Relaxed crystal structures

Na2SnF6 (P42/mnm), relaxed in HSE06:
{"group": "P4_2/mnm", "cell": {"a": 5.1, "c": 10.165}, "sites": [["Na", "4e", 0, 0, 0.337], ["Sn", "2a", 0, 0, 0], ["F", "4f", 0.2738, 0.2738, 0], ["F", "8j", 0.3153, 0.3153, 0.3568]]}

Na2ThCl6 (P42/mnm), relaxed in HSE06:
{"group": "P4_2/mnm", "cell": {"a": 6.557, "c": 12.584}, "sites": [["Na", "4e", 0, 0, 0.3348], ["Th", "2a", 0, 0, 0], ["Cl", "4f", 0.2906, 0.2906, 0], ["Cl", "8j", 0.3055, 0.3055, 0.3417]]}

Ag2InF6 (P42/mnm), relaxed in HSE06:
{"group": "P4_2/mnm", "cell": {"a": 5.083, "c": 10.758}, "sites": [["Ag", "4e", 0, 0, 0.3352], ["In", "2a", 0, 0, 0], ["F", "4f", 0.2845, 0.2845, 0], ["F", "8j", 0.307, 0.307, 0.3515]]}

Sr2CaI6 (P42/mnm), relaxed in HSE06:
{"group": "P4_2/mnm", "cell": {"a": 7.635, "c": 14.611}, "sites": [["Sr", "4e", 0, 0, 0.3335], ["Ca", "2a", 0, 0, 0], ["I", "4f", 0.2955, 0.2955, 0], ["I", "8j", 0.306, 0.306, 0.3396]]}

Ag2SeF6 (P42/mnm), relaxed in HSE06:
{"group": "P4_2/mnm", "cell": {"a": 5.329, "c": 10.571}, "sites": [["Ag", "4e", 0, 0, 0.3398], ["Se", "2a", 0, 0, 0], ["F", "4f", 0.2561, 0.2561, 0], ["F", "8j", 0.3246, 0.3246, 0.3661]]}

Li2SnF6 (P42/mnm), relaxed in HSE06:
{"group": "P4_2/mnm", "cell": {"a": 4.735, "c": 9.211}, "sites": [["Li", "4e", 0, 0, 0.3398], ["Sn", "2a", 0, 0, 0], ["F", "4f", 0.2957, 0.2957, 0], ["F", "8j", 0.3038, 0.3038, 0.3409]]}
